Relaxed structures: Im-3m W(110) on Fm-3m TaN(100)

7 cells of W(110) on 5 of TaN(100), with [1-10] along [001]; the film is strained by −0.8% and −1.8% in the plane and +1.1% along its normal. The learned potential PET-MAD placed the film on the substrate, for up to three pairs of terminations. DFT then relaxed up to 6 Å on each side of the interface, with the rest of the substrate held and the rest of the film rigid, and the same atoms of each slab alone.

The interface (30 N, 30 Ta and 42 W atoms), relaxed in r2SCAN+rVV10:
102
Lattice="3.1032 3.1032 0 -9.3095 6.2063 0 0 0 38.4" pbc="T T F"
N -3.381 3.003 6.603
N -0.277 3.003 6.603
N 2.826 3.003 6.603
N -6.484 6.106 6.603
N -3.381 6.106 6.603
Ta -1.831 1.448 6.964
Ta 1.273 1.448 6.964
Ta -4.934 4.551 6.964
Ta -1.831 4.551 6.964
Ta -4.934 7.654 6.964
Ta -3.341 3.025 8.889
Ta -0.238 3.025 8.889
Ta 2.865 3.025 8.889
Ta -6.444 6.128 8.889
Ta -3.341 6.128 8.889
N -1.789 1.476 9.14
N 1.314 1.476 9.14
N -4.892 4.58 9.14
N -1.789 4.58 9.14
N -4.892 7.683 9.14
N -3.404 3.011 11.144
N -0.301 3.011 11.144
N 2.802 3.011 11.144
N -6.507 6.114 11.144
N -3.404 6.114 11.144
Ta -1.844 1.462 11.355
Ta 1.259 1.462 11.355
Ta -4.947 4.565 11.355
Ta -1.844 4.565 11.355
Ta -4.947 7.668 11.355
N 1.452 1.616 13.415
Ta -0.383 2.891 13.404
Ta -3.175 3.007 13.393
Ta 2.943 3.114 13.435
N 1.111 4.291 13.442
N -1.773 4.729 13.432
Ta -3.37 6.295 13.408
N -4.755 4.603 13.477
Ta -6.593 5.989 13.471
N -5.188 7.477 13.485
Ta 1.176 1.432 15.529
Ta -1.781 4.419 15.519
Ta -1.771 1.54 15.556
N -3.44 3.024 15.626
Ta -5.096 4.606 15.558
Ta -4.834 7.717 15.574
N 2.792 2.957 15.672
N -0.182 3.055 15.655
N -3.38 6.029 15.683
N -6.472 6.254 15.759
N -1.819 1.486 17.633
N -1.77 4.516 17.616
N 1.208 1.519 17.656
N -4.975 4.609 17.838
N -4.897 7.647 17.854
Ta -3.332 6.071 18.038
Ta 2.85 2.997 18.074
Ta -3.414 3.06 18.056
Ta -6.538 6.188 18.059
Ta -0.266 3.024 18.255
W -5.117 4.757 20.162
W -4.781 7.516 20.16
W -2.447 5.182 20.432
W -7.461 7.094 20.436
W -2.906 2.535 20.578
W 2.305 3.535 20.586
W -0.302 3.036 20.774
W -6.277 5.911 22.546
W -3.628 6.365 22.547
W -4.086 3.72 22.683
W -5.821 8.556 22.683
W 0.84 1.897 22.818
W -1.438 4.172 22.818
W -1.851 1.483 22.881
W -5.186 4.819 24.925
W -4.721 7.456 24.925
W -2.974 2.606 25.01
W -0.299 3.034 25.031
W 2.377 3.463 25.01
W -2.534 5.27 24.971
W -7.373 7.005 24.971
W -1.85 1.483 27.239
W 0.81 1.926 27.239
W -4.067 3.699 27.239
W -1.407 4.143 27.239
W -6.283 5.916 27.239
W -3.623 6.359 27.239
W -5.84 8.576 27.239
W -2.956 2.59 29.487
W -0.296 3.033 29.487
W 2.364 3.476 29.487
W -5.172 4.806 29.487
W -2.513 5.25 29.487
W -7.389 7.023 29.487
W -4.729 7.466 29.487
W -1.845 1.478 31.665
W 0.815 1.922 31.665
W -4.062 3.695 31.665
W -1.402 4.138 31.665
W -6.278 5.912 31.665
W -3.618 6.355 31.665
W -5.835 8.571 31.665

The slab of Fm-3m TaN(100) alone (30 N and 30 Ta atoms), relaxed in r2SCAN+rVV10:
60
Lattice="3.1032 3.1032 0 -9.3095 6.2063 0 0 0 25.6" pbc="T T F"
N -3.381 3.003 7.037
N -0.277 3.003 7.037
N 2.826 3.003 7.037
N -6.484 6.106 7.037
N -3.381 6.106 7.037
Ta -1.831 1.448 7.398
Ta 1.273 1.448 7.398
Ta -4.934 4.551 7.398
Ta -1.831 4.551 7.398
Ta -4.934 7.654 7.398
Ta -3.341 3.025 9.323
Ta -0.238 3.025 9.323
Ta 2.865 3.025 9.323
Ta -6.444 6.128 9.323
Ta -3.341 6.128 9.323
N -1.789 1.476 9.575
N 1.314 1.476 9.575
N -4.892 4.58 9.575
N -1.789 4.58 9.575
N -4.892 7.683 9.575
N -3.404 3.011 11.578
N -0.301 3.011 11.578
N 2.802 3.011 11.578
N -6.507 6.114 11.578
N -3.404 6.114 11.578
Ta -1.844 1.462 11.789
Ta 1.259 1.462 11.789
Ta -4.947 4.565 11.789
Ta -1.844 4.565 11.789
Ta -4.947 7.668 11.789
Ta 0.023 0.09 13.75
Ta -3.083 3.194 13.752
Ta 0.027 3.192 13.753
Ta -6.181 6.294 13.753
Ta -3.076 6.294 13.752
N -1.539 1.636 14.042
N 1.566 1.633 14.043
N -4.642 4.738 14.044
N -1.538 4.734 14.043
N -4.642 7.84 14.041
N -0.053 0.035 16.024
N -3.161 3.135 16.027
N -0.055 3.14 16.026
N -6.266 6.24 16.026
N -3.157 6.244 16.025
Ta -1.607 1.592 16.245
Ta 1.493 1.595 16.246
Ta -4.713 4.7 16.245
Ta -1.613 4.694 16.244
Ta -4.716 7.797 16.244
Ta 0.034 0.14 18.165
Ta -3.068 3.247 18.166
Ta 0.036 3.244 18.166
Ta -6.168 6.347 18.166
Ta -3.062 6.343 18.166
N -1.528 1.684 18.566
N 1.577 1.683 18.566
N -4.629 4.787 18.569
N -1.524 4.788 18.566
N -4.629 7.889 18.561

The strained slab of Im-3m W(110) alone (42 W atoms), relaxed in r2SCAN+rVV10:
42
Lattice="3.1032 3.1032 0 -9.3095 6.2063 0 0 0 25.6" pbc="T T F"
W -2.921 2.594 7.201
W -0.261 3.037 7.201
W 2.399 3.481 7.201
W -5.137 4.81 7.201
W -2.478 5.253 7.201
W -7.354 7.027 7.201
W -4.694 7.47 7.201
W -1.814 1.486 9.405
W 0.846 1.93 9.405
W -4.03 3.703 9.405
W -1.37 4.146 9.405
W -6.247 5.92 9.405
W -3.587 6.363 9.405
W -5.803 8.579 9.405
W -2.922 2.595 11.671
W -0.262 3.038 11.671
W 2.397 3.482 11.671
W -5.139 4.811 11.671
W -2.479 5.255 11.671
W -7.355 7.028 11.671
W -4.696 7.471 11.671
W -1.814 1.487 13.931
W 0.846 1.93 13.931
W -4.031 3.703 13.931
W -1.371 4.147 13.931
W -6.247 5.92 13.931
W -3.588 6.363 13.931
W -5.804 8.58 13.931
W -2.92 2.594 16.179
W -0.26 3.037 16.179
W 2.4 3.48 16.179
W -5.136 4.81 16.179
W -2.477 5.254 16.179
W -7.353 7.027 16.179
W -4.693 7.47 16.179
W -1.809 1.482 18.357
W 0.851 1.926 18.357
W -4.026 3.699 18.357
W -1.366 4.142 18.357
W -6.242 5.915 18.357
W -3.583 6.359 18.357
W -5.799 8.575 18.357
